Relaxed structures from a DFT study of interstitial H near the interface of Si3N4 on Si(001)

They can include metastable forms and reference structures, such as a clean host or a free molecule. Learned potentials proposed many of the starting structures, and made any amorphous part.

A periodic cell (H19N72Si163, charge +1), relaxed in r2SCAN:
254
Lattice="11.5491 0 0 0 11.5491 0 0.5542 0.4135 28.1478" pbc="T T T"
Si 6.573 8.939 0.049
H 8.047 1.737 0.098
N 11.349 5.012 0.074
N 6.57 10.635 0.125
H 0.062 5.966 0.289
N 4.018 3.92 0.463
N 4.154 0.215 0.573
Si 9.795 0.402 0.874
Si 9.888 4.53 0.987
Si 9.734 8.451 0.97
Si 2.457 3.456 1.148
Si 5.619 3.784 1.195
Si 2.545 11.513 1.244
Si 2.814 7.719 1.317
Si 5.637 11.404 1.419
Si 5.212 7.822 1.539
Si 9.967 2.36 2.248
Si 2.123 5.661 2.339
Si 9.768 6.371 2.378
Si 5.902 5.798 2.495
Si 9.634 10.158 2.511
Si 5.988 1.915 2.572
Si 2.168 9.627 2.575
Si 2.264 1.8 2.706
Si 5.714 9.664 2.929
Si 8.023 2.156 3.739
Si 0.185 6.046 3.701
Si 0.208 2.137 3.807
Si 7.874 6.048 3.778
Si 0.114 9.875 3.782
Si 3.973 5.755 3.874
Si 7.812 9.846 3.966
Si 4.143 1.924 4.058
Si 3.839 9.724 4.223
Si 0.18 4.105 5.117
Si 7.928 4.079 5.125
Si 0.165 7.913 5.148
Si 0.163 0.214 5.21
Si 7.888 0.265 5.239
Si 4.047 3.921 5.302
Si 3.952 7.686 5.313
Si 7.852 7.881 5.25
Si 4.004 0.114 5.495
Si 9.827 4.055 6.525
Si 9.805 0.175 6.611
Si 2.063 4.025 6.566
Si 6.017 4.027 6.566
Si 2.024 7.837 6.613
Si 5.926 7.832 6.604
Si 9.808 7.855 6.561
Si 2.015 0.196 6.696
Si 6.006 0.181 6.694
Si 9.809 2.148 7.924
Si 9.81 5.945 7.944
Si 2.038 2.149 7.991
Si 5.974 2.144 7.987
Si 2.052 5.926 7.963
Si 5.966 5.927 7.965
Si 5.968 9.749 7.98
Si 2.066 9.758 7.977
Si 9.802 9.763 7.959
Si 7.906 2.148 9.323
Si 4.005 2.153 9.301
Si 7.884 5.945 9.318
Si 11.71 5.929 9.342
Si 4.006 5.953 9.29
Si 7.88 9.735 9.346
Si 4.016 9.77 9.311
Si 11.685 2.148 9.354
Si 11.715 9.741 9.355
Si 4.013 0.182 10.599
Si 7.888 0.18 10.607
Si 11.714 0.172 10.629
Si 3.995 4.069 10.686
Si 7.878 4.064 10.721
Si 11.713 4.059 10.748
Si 4.012 7.843 10.703
Si 7.869 7.816 10.746
Si 11.724 7.815 10.751
Si 5.947 0.221 11.926
Si 2.101 0.202 11.961
Si 5.911 4.084 12.048
Si 9.796 11.669 11.97
Si 2.108 4.079 12.102
Si 9.794 4.07 12.096
Si 2.116 7.83 12.126
Si 5.914 7.827 12.105
Si 9.794 7.782 12.112
Si 5.88 2.125 13.316
Si 9.804 2.057 13.269
Si 2.071 9.854 13.335
Si 5.974 9.869 13.281
Si 2.143 2.101 13.356
Si 9.794 9.757 13.358
Si 2.138 5.931 13.606
Si 5.879 5.912 13.564
Si 9.8 5.918 13.598
Si 7.851 2.019 14.531
Si 11.725 2.022 14.596
Si 4.044 10.021 14.576
Si 7.86 9.738 14.681
Si 11.705 9.779 14.719
Si 4.024 2.192 14.793
Si 7.808 5.847 14.923
Si 11.76 5.927 14.992
Si 4.024 5.928 15.119
Si 7.848 11.72 15.927
Si 4.12 8.222 15.979
Si 11.641 11.726 16.025
Si 4.012 0.281 16.13
Si 7.869 3.743 16.076
Si 11.72 3.793 16.097
Si 7.768 7.867 16.151
Si 11.838 7.98 16.253
Si 3.997 3.807 16.571
H 9.608 9.79 17.143
Si 9.681 0.682 17.287
Si 9.8 3.156 17.281
Si 9.738 8.301 17.313
Si 2.358 8.683 17.402
Si 6.028 11.702 17.391
Si 1.992 11.79 17.403
Si 5.907 8.534 17.471
Si 6.174 3.222 17.641
Si 1.813 3.314 17.731
N 6.073 10.136 18.189
N 2.11 10.251 18.266
N 1.63 1.645 18.484
N 6.282 1.554 18.457
N 2.774 7.441 18.559
H 6.384 6.665 18.801
N 5.663 7.381 18.751
N 9.813 4.004 18.872
N 6.656 4.341 18.944
N 1.346 4.534 18.94
H 11.583 7.184 18.914
H 6.811 10.099 18.903
N 4.026 5.106 19.443
Si 4.186 6.84 19.412
Si 9.928 11.162 19.405
Si 1.357 7.337 19.548
N 11.13 9.895 19.452
Si 9.822 8.718 19.618
Si 8.234 4.074 19.665
Si 11.339 4.257 19.753
Si 1.245 10.153 19.796
Si 0.786 1.373 20.048
N 8.748 10.084 20.131
N 10.672 0.875 20.233
Si 6.425 1.692 20.212
Si 5.38 4.309 20.187
Si 2.478 4.899 20.265
H 10.051 1.663 20.384
N 7.833 2.624 20.611
N 1.633 8.738 20.561
N 5.113 2.711 20.699
N 0.511 2.932 20.655
N 1.753 6.336 20.826
N 1.594 11.541 20.813
H 4.007 10.24 20.879
N 9.302 7.769 20.998
N 8.398 5.054 21.085
H 6.13 8.664 21.055
N 4.167 7.178 21.193
N 10.959 5.074 21.269
N 6.004 0.572 21.512
Si 2.588 7.729 21.532
H 6.521 5.801 21.606
Si 8.352 9.223 21.602
N 5.791 5.103 21.673
Si 9.602 6.154 21.678
N 6.627 9.222 21.75
N 3.098 4.379 21.818
N 3.997 10.401 21.888
Si 11.254 3.492 22.037
Si 8.302 3.594 21.987
Si 4.891 1.804 22.15
Si 4.293 5.707 22.214
Si 2.659 11.479 22.225
Si 5.708 10.581 22.289
N 3.179 1.58 22.369
N 9.789 2.785 22.383
H 11.598 8.757 22.459
Si 2.508 3.111 22.832
H 11.03 11.573 22.797
N 11.315 7.986 23.054
N 2.424 8.082 23.12
N 0.823 3.039 23.213
N 8.965 9.547 23.245
N 9.296 6.421 23.42
N 7.992 3.81 23.707
N 5.442 2.046 23.819
Si 9.824 8.09 23.827
N 2.108 10.842 23.809
N 10.899 11.532 23.809
N 8.228 0.949 23.869
Si 9.111 2.421 23.898
N 4.221 5.943 23.926
Si 1.112 7.438 23.929
N 6.059 10.835 24.007
N 1.357 5.795 24.082
H 4.451 7.928 24.229
Si 9.239 11.087 24.173
Si 2.681 9.251 24.316
Si 6.589 0.895 24.431
N 3.075 3.533 24.381
H 0.587 5.276 24.487
Si 8.391 5.331 24.466
Si 2.818 5.209 24.744
N 4.315 8.82 24.695
Si 11.987 2.74 24.832
Si 0.809 11.539 24.767
N 7.042 6.3 24.888
Si 5.495 5.639 25.024
N 10.277 2.506 25.079
Si 4.457 2.799 25.065
N 1.42 8.432 25.331
Si 5.567 9.772 25.279
N 1.292 1.484 25.536
N 10.107 8.399 25.557
N 5.242 4.133 25.807
N 11.95 4.089 25.886
N 8.837 10.85 25.877
N 9.101 4.875 26.009
N 11.889 10.712 26.14
N 6.581 1.035 26.196
Si 10.316 3.737 26.233
N 3.922 1.733 26.317
N 7 8.847 26.278
Si 11.676 9.03 26.257
Si 6.778 7.083 26.442
Si 8.834 9.222 26.357
N 2.805 5.345 26.491
N 4.767 10.579 26.522
N 5.205 6.516 26.584
Si 2.3 1.719 26.939
Si 5.025 0.634 27.002
H 4.07 10.027 27.006
Si 7.97 11.896 27.003
Si 4.426 5.074 27.079
H 6.896 3.468 27.241
Si 1.403 4.576 27.155
H 10.294 3.275 27.622
Si 8.548 5.078 27.663
N 7.829 6.613 27.673
Si 12.022 11.056 27.811
N 9.059 1.299 27.912
N 2.04 3.18 27.935
N 7.309 3.946 28.042
H 8.449 7.332 28.031
H 2.994 8.322 28.033
N 11.62 9.249 28.031
N 2.037 11.88 27.996
N 8.861 9.018 28.068

A periodic cell (H19N72Si163, charge +1), relaxed in r2SCAN:
254
Lattice="11.5491 0 0 0 11.5491 0 0.5542 0.4135 28.1478" pbc="T T T"
N 6.873 3.535 0.036
Si 6.558 8.945 0.029
N 11.416 5.021 0.098
N 6.54 10.642 0.105
H 0.114 5.99 0.26
N 4.045 3.888 0.461
N 4.2 0.418 0.576
H 4.182 1.436 0.708
Si 9.718 0.458 0.802
Si 9.93 4.561 0.976
Si 9.715 8.468 0.967
Si 2.461 3.485 1.151
Si 5.658 3.818 1.221
Si 2.821 7.716 1.302
Si 2.466 11.51 1.278
Si 5.762 11.427 1.45
Si 5.212 7.83 1.531
Si 9.978 2.374 2.213
Si 2.127 5.675 2.35
Si 9.77 6.392 2.371
Si 5.889 5.819 2.517
Si 9.636 10.204 2.48
Si 6.031 1.947 2.612
Si 2.18 9.607 2.585
Si 2.266 1.826 2.719
Si 5.715 9.666 2.927
Si 8.072 2.168 3.748
Si 0.181 6.057 3.7
Si 0.193 2.147 3.8
Si 7.881 6.053 3.774
Si 0.102 9.886 3.767
Si 3.969 5.774 3.89
Si 7.831 9.851 3.953
Si 4.157 1.924 4.063
Si 3.849 9.739 4.23
Si 0.188 4.113 5.114
Si 7.937 4.088 5.128
Si 0.175 7.926 5.143
Si 0.171 0.22 5.201
Si 7.899 0.268 5.234
Si 7.856 7.888 5.244
Si 4.051 3.929 5.303
Si 3.955 7.7 5.323
Si 4.009 0.123 5.506
Si 9.835 4.062 6.525
Si 9.814 0.176 6.609
Si 2.067 4.031 6.567
Si 6.024 4.031 6.565
Si 2.026 7.849 6.617
Si 5.936 7.839 6.604
Si 9.814 7.864 6.554
Si 2.015 0.203 6.697
Si 6.019 0.187 6.694
Si 9.815 2.151 7.921
Si 9.818 5.954 7.94
Si 5.98 2.149 7.987
Si 2.041 2.155 7.992
Si 2.059 5.933 7.962
Si 5.97 5.932 7.963
Si 2.07 9.767 7.981
Si 5.975 9.755 7.981
Si 9.81 9.767 7.958
Si 4.01 2.156 9.3
Si 7.913 2.15 9.321
Si 7.891 5.949 9.315
Si 11.716 5.934 9.341
Si 4.011 5.957 9.29
Si 7.887 9.738 9.345
Si 4.022 9.774 9.311
Si 11.688 2.151 9.354
Si 11.719 9.745 9.358
Si 4.018 0.186 10.598
Si 7.893 0.183 10.606
Si 11.717 0.176 10.63
Si 4 4.071 10.684
Si 7.883 4.067 10.718
Si 11.717 4.063 10.745
Si 4.017 7.846 10.703
Si 7.874 7.818 10.743
Si 11.73 7.817 10.752
Si 5.951 0.222 11.924
Si 2.105 0.204 11.96
Si 5.916 4.085 12.045
Si 9.8 11.671 11.97
Si 2.112 4.08 12.1
Si 9.799 4.072 12.094
Si 2.122 7.831 12.126
Si 5.919 7.828 12.103
Si 9.798 7.782 12.111
Si 5.883 2.126 13.314
Si 9.808 2.059 13.268
Si 2.075 9.855 13.333
Si 5.977 9.87 13.279
Si 2.147 2.102 13.354
Si 9.797 9.757 13.356
Si 2.142 5.931 13.605
Si 5.882 5.912 13.562
Si 9.804 5.918 13.597
Si 7.855 2.018 14.528
Si 11.729 2.022 14.594
Si 4.047 10.02 14.575
Si 7.864 9.737 14.678
Si 11.709 9.777 14.716
Si 4.027 2.191 14.791
Si 7.812 5.845 14.921
Si 11.764 5.925 14.989
Si 4.028 5.925 15.118
Si 7.851 11.718 15.923
Si 4.122 8.22 15.977
Si 11.643 11.724 16.022
Si 4.015 0.279 16.128
Si 7.871 3.741 16.075
Si 11.722 3.791 16.096
Si 7.771 7.865 16.147
Si 11.841 7.977 16.249
Si 4 3.805 16.57
H 9.613 9.788 17.136
Si 9.684 0.678 17.284
Si 9.801 3.152 17.279
Si 9.741 8.299 17.307
Si 2.36 8.68 17.399
Si 6.031 11.697 17.387
Si 1.993 11.787 17.401
Si 5.91 8.53 17.468
Si 6.176 3.216 17.639
Si 1.814 3.31 17.73
N 6.076 10.132 18.184
N 2.11 10.247 18.263
N 6.286 1.547 18.453
N 1.63 1.641 18.482
N 2.774 7.437 18.557
N 5.663 7.376 18.746
H 6.385 6.662 18.8
N 9.813 3.996 18.871
N 6.657 4.334 18.942
N 1.346 4.529 18.939
H 11.584 7.181 18.911
H 6.812 10.095 18.901
N 4.027 5.102 19.44
Si 4.186 6.835 19.408
N 11.13 9.89 19.448
Si 9.926 11.156 19.402
Si 1.357 7.334 19.547
Si 9.821 8.712 19.612
Si 8.234 4.065 19.664
Si 11.34 4.25 19.752
Si 1.243 10.148 19.793
Si 0.784 1.368 20.046
N 8.745 10.077 20.123
N 10.671 0.871 20.23
Si 6.426 1.681 20.21
Si 5.379 4.301 20.185
Si 2.478 4.895 20.262
H 10.049 1.656 20.392
N 7.832 2.616 20.611
N 1.634 8.735 20.56
N 5.112 2.702 20.692
N 0.513 2.927 20.655
N 1.754 6.333 20.825
N 1.591 11.536 20.809
H 3.999 10.228 20.879
N 9.299 7.759 20.987
N 8.398 5.046 21.081
H 6.124 8.651 21.053
N 4.167 7.175 21.189
N 10.959 5.069 21.265
N 5.997 0.557 21.507
Si 2.588 7.726 21.531
H 6.527 5.788 21.604
Si 8.349 9.212 21.593
N 5.79 5.096 21.67
Si 9.6 6.147 21.674
N 6.623 9.213 21.744
N 3.099 4.376 21.814
N 3.988 10.389 21.889
Si 11.255 3.49 22.037
Si 8.303 3.588 21.987
Si 4.886 1.793 22.14
Si 4.295 5.706 22.211
Si 2.655 11.473 22.222
Si 5.699 10.566 22.289
N 3.175 1.573 22.362
N 9.791 2.781 22.378
H 11.597 8.746 22.461
Si 2.508 3.107 22.826
H 11.031 11.574 22.789
N 11.312 7.97 23.047
N 2.423 8.073 23.122
N 0.825 3.039 23.215
N 8.966 9.535 23.23
N 9.292 6.412 23.414
N 7.994 3.803 23.705
N 8.232 0.936 23.837
N 5.447 2.033 23.803
Si 9.819 8.078 23.82
N 2.103 10.84 23.808
N 10.897 11.522 23.8
Si 9.112 2.411 23.893
N 4.225 5.949 23.922
Si 1.107 7.425 23.928
N 6.039 10.819 24.013
N 1.361 5.784 24.094
Si 9.236 11.073 24.16
H 4.419 7.923 24.319
Si 2.661 9.248 24.315
Si 6.599 0.88 24.408
N 3.085 3.527 24.37
H 0.595 5.267 24.515
Si 8.396 5.322 24.471
Si 2.83 5.201 24.741
N 4.285 8.838 24.744
Si 11.984 2.738 24.833
Si 0.799 11.535 24.763
N 7.048 6.299 24.89
Si 4.474 2.802 25.043
Si 5.502 5.634 25.017
N 10.277 2.498 25.072
N 1.403 8.427 25.326
Si 5.559 9.773 25.311
N 1.296 1.48 25.531
N 10.096 8.389 25.551
N 5.252 4.127 25.788
N 8.817 10.835 25.846
N 11.946 4.075 25.902
N 9.117 4.88 26.008
N 11.889 10.709 26.138
N 6.601 1.012 26.161
Si 10.305 3.714 26.245
N 3.932 1.733 26.305
N 6.979 8.842 26.289
Si 11.661 9.028 26.253
Si 8.826 9.223 26.348
Si 6.774 7.068 26.446
N 2.822 5.322 26.487
N 5.201 6.504 26.582
N 4.779 10.573 26.603
Si 5.073 0.65 26.925
Si 2.302 1.715 26.928
H 3.934 10.118 26.922
Si 8.021 11.934 27.014
Si 4.45 5.042 27.067
Si 1.419 4.567 27.152
H 10.256 3.247 27.629
Si 8.597 5.086 27.675
N 7.802 6.585 27.691
Si 11.987 11.064 27.813
N 9.03 1.32 27.911
N 2.058 3.171 27.939
H 2.98 8.325 28.026
N 11.601 9.246 28.023
N 2.052 11.866 27.984
H 7.772 2.982 28.136
H 8.394 7.314 28.078
N 8.841 9.012 28.062

A periodic cell (H19N72Si163, charge +1), relaxed in r2SCAN:
254
Lattice="11.5491 0 0 0 11.5491 0 0.5542 0.4135 28.1478" pbc="T T T"
N 6.866 3.547 0.025
Si 6.503 8.977 0.007
N 11.407 5.032 0.094
H 0.108 5.998 0.271
N 4.035 3.895 0.434
N 4.134 0.187 0.615
Si 9.709 0.445 0.834
Si 9.925 4.561 0.983
Si 9.686 8.483 0.98
Si 2.468 3.49 1.175
Si 5.647 3.81 1.213
Si 2.801 7.745 1.326
Si 2.519 11.517 1.277
Si 5.194 7.844 1.532
Si 5.641 11.432 1.455
Si 9.968 2.374 2.228
Si 2.122 5.689 2.354
Si 9.752 6.396 2.371
Si 5.875 5.821 2.504
Si 9.645 10.2 2.511
Si 5.993 1.94 2.592
Si 2.156 9.637 2.604
Si 2.257 1.82 2.722
Si 5.751 9.667 2.929
Si 8.039 2.166 3.737
Si 0.171 6.063 3.703
Si 0.193 2.155 3.806
Si 7.865 6.052 3.773
Si 0.102 9.883 3.798
Si 3.965 5.785 3.893
Si 7.841 9.847 3.977
Si 4.141 1.94 4.067
Si 3.861 9.744 4.217
Si 0.176 4.118 5.119
Si 7.925 4.084 5.125
Si 0.164 0.23 5.211
Si 7.893 0.275 5.239
Si 0.166 7.923 5.158
Si 4.045 3.939 5.308
Si 3.956 7.712 5.323
Si 7.855 7.881 5.254
Si 4.01 0.127 5.5
Si 9.823 4.066 6.526
Si 9.808 0.184 6.614
Si 2.06 4.04 6.568
Si 6.018 4.037 6.569
Si 5.933 7.841 6.61
Si 2.026 7.852 6.619
Si 9.809 7.857 6.567
Si 2.017 0.206 6.696
Si 6.013 0.191 6.696
Si 9.81 2.157 7.925
Si 2.04 2.159 7.99
Si 5.976 2.153 7.988
Si 2.057 5.938 7.966
Si 5.968 5.935 7.969
Si 9.812 5.95 7.95
Si 2.068 9.771 7.982
Si 5.972 9.759 7.983
Si 9.805 9.77 7.96
Si 4.007 2.16 9.301
Si 7.909 2.155 9.324
Si 11.714 5.936 9.344
Si 4.009 5.96 9.294
Si 7.886 5.951 9.322
Si 7.884 9.742 9.348
Si 4.019 9.777 9.312
Si 11.687 2.155 9.353
Si 11.716 9.748 9.358
Si 4.017 0.189 10.599
Si 7.891 0.187 10.608
Si 11.716 0.179 10.629
Si 3.999 4.073 10.687
Si 7.881 4.069 10.723
Si 11.718 4.064 10.747
Si 4.015 7.849 10.704
Si 7.872 7.822 10.747
Si 11.728 7.821 10.752
Si 5.95 0.225 11.926
Si 2.104 0.206 11.96
Si 5.914 4.087 12.048
Si 9.799 11.674 11.97
Si 2.112 4.082 12.102
Si 9.8 4.074 12.096
Si 2.12 7.833 12.126
Si 5.918 7.831 12.105
Si 9.798 7.786 12.112
Si 5.884 2.128 13.316
Si 9.809 2.061 13.269
Si 2.075 9.858 13.333
Si 5.977 9.873 13.28
Si 2.147 2.104 13.356
Si 9.798 9.76 13.357
Si 2.143 5.933 13.605
Si 5.882 5.914 13.563
Si 9.805 5.92 13.597
Si 7.857 2.022 14.529
Si 11.73 2.022 14.595
Si 4.048 10.022 14.576
Si 7.864 9.739 14.678
Si 11.709 9.779 14.716
Si 4.028 2.192 14.792
Si 7.813 5.848 14.921
Si 11.765 5.926 14.989
Si 4.029 5.927 15.118
Si 7.854 11.72 15.922
Si 4.125 8.22 15.977
Si 11.646 11.725 16.023
Si 4.017 0.28 16.128
Si 7.877 3.746 16.075
Si 11.725 3.792 16.096
Si 7.771 7.867 16.148
Si 11.843 7.978 16.247
Si 4.003 3.807 16.569
H 9.614 9.789 17.138
Si 9.686 0.68 17.283
Si 9.806 3.154 17.281
Si 9.742 8.299 17.303
Si 2.361 8.677 17.398
Si 6.034 11.701 17.385
Si 1.997 11.784 17.401
Si 5.911 8.533 17.469
Si 6.182 3.223 17.636
Si 1.818 3.306 17.728
N 6.079 10.136 18.186
N 2.117 10.244 18.264
N 6.292 1.554 18.449
N 1.635 1.639 18.485
N 2.776 7.432 18.554
H 6.389 6.671 18.808
N 5.665 7.382 18.752
N 9.821 3.995 18.876
N 6.666 4.337 18.944
N 1.35 4.522 18.94
H 11.584 7.171 18.905
H 6.823 10.099 18.894
N 4.032 5.101 19.443
Si 4.187 6.836 19.409
N 11.134 9.889 19.441
Si 9.932 11.156 19.398
Si 1.357 7.325 19.54
Si 9.828 8.71 19.607
Si 8.243 4.067 19.668
Si 11.346 4.246 19.759
Si 1.246 10.142 19.789
Si 0.789 1.365 20.047
N 8.753 10.076 20.12
N 10.675 0.87 20.23
Si 6.435 1.688 20.201
Si 5.388 4.305 20.182
Si 2.482 4.888 20.261
H 10.054 1.656 20.388
N 7.842 2.616 20.614
N 1.629 8.726 20.556
N 5.119 2.707 20.689
N 0.525 2.923 20.664
N 1.753 6.324 20.82
N 1.592 11.528 20.807
H 3.998 10.228 20.856
N 9.309 7.758 20.986
H 6.15 8.659 21.008
N 8.406 5.045 21.088
N 4.162 7.172 21.191
N 10.967 5.065 21.274
N 6 0.559 21.488
Si 2.58 7.717 21.529
H 6.531 5.79 21.609
Si 8.36 9.211 21.588
N 5.795 5.097 21.671
Si 9.609 6.148 21.679
N 6.632 9.206 21.722
N 3.101 4.37 21.818
N 3.995 10.385 21.866
Si 11.269 3.488 22.046
Si 8.316 3.584 21.99
Si 4.883 1.784 22.121
Si 4.296 5.702 22.204
Si 2.659 11.46 22.213
Si 5.71 10.563 22.256
N 3.177 1.564 22.354
N 9.805 2.781 22.386
H 11.594 8.747 22.482
Si 2.517 3.096 22.826
H 11.057 11.568 22.795
N 11.305 7.967 23.061
N 2.406 8.062 23.117
N 0.838 3.03 23.227
N 8.97 9.537 23.227
N 9.292 6.412 23.418
N 8.002 3.796 23.71
N 8.241 0.938 23.826
N 5.436 2.014 23.802
Si 9.812 8.079 23.832
N 2.115 10.828 23.801
N 10.917 11.518 23.805
Si 9.127 2.407 23.899
N 4.222 5.94 23.915
Si 1.101 7.418 23.936
N 6.066 10.818 23.968
N 1.356 5.774 24.097
H 4.445 7.916 24.188
Si 9.247 11.076 24.154
Si 2.669 9.233 24.309
Si 6.608 0.872 24.402
N 3.105 3.512 24.375
H 0.593 5.257 24.522
Si 8.4 5.319 24.473
Si 2.83 5.196 24.738
N 4.307 8.801 24.663
Si 12.006 2.723 24.847
Si 0.823 11.521 24.77
N 7.055 6.307 24.89
Si 4.525 2.837 25.022
Si 5.503 5.663 25.012
N 10.297 2.476 25.081
Si 5.546 9.77 25.235
N 1.403 8.427 25.332
N 1.366 1.474 25.531
N 10.084 8.398 25.565
N 5.26 4.159 25.793
N 8.825 10.85 25.838
N 11.954 4.059 25.914
N 9.123 4.87 26.005
N 6.608 1.036 26.138
N 11.897 10.714 26.149
Si 10.308 3.701 26.251
N 6.963 8.866 26.271
Si 11.657 9.033 26.261
Si 6.781 7.095 26.437
Si 8.816 9.247 26.359
N 4.655 10.625 26.398
N 4.043 1.855 26.511
N 2.818 5.331 26.482
N 5.2 6.542 26.57
H 3.988 10.067 26.917
Si 8.019 0.404 26.993
Si 2.258 1.709 27.001
Si 5.205 0.505 27.093
Si 4.444 5.1 27.07
H 4.351 2.544 27.217
Si 1.417 4.579 27.162
H 10.24 3.221 27.629
Si 8.6 5.093 27.672
N 7.824 6.606 27.665
Si 11.973 11.063 27.833
N 9.002 1.285 27.958
N 2.055 3.185 27.952
H 2.969 8.349 28.045
N 11.57 9.248 28.027
N 2.022 11.872 28.017
H 7.766 2.993 28.133
H 8.361 7.327 28.128
N 8.795 9.088 28.082
N 6.921 11.103 28.13
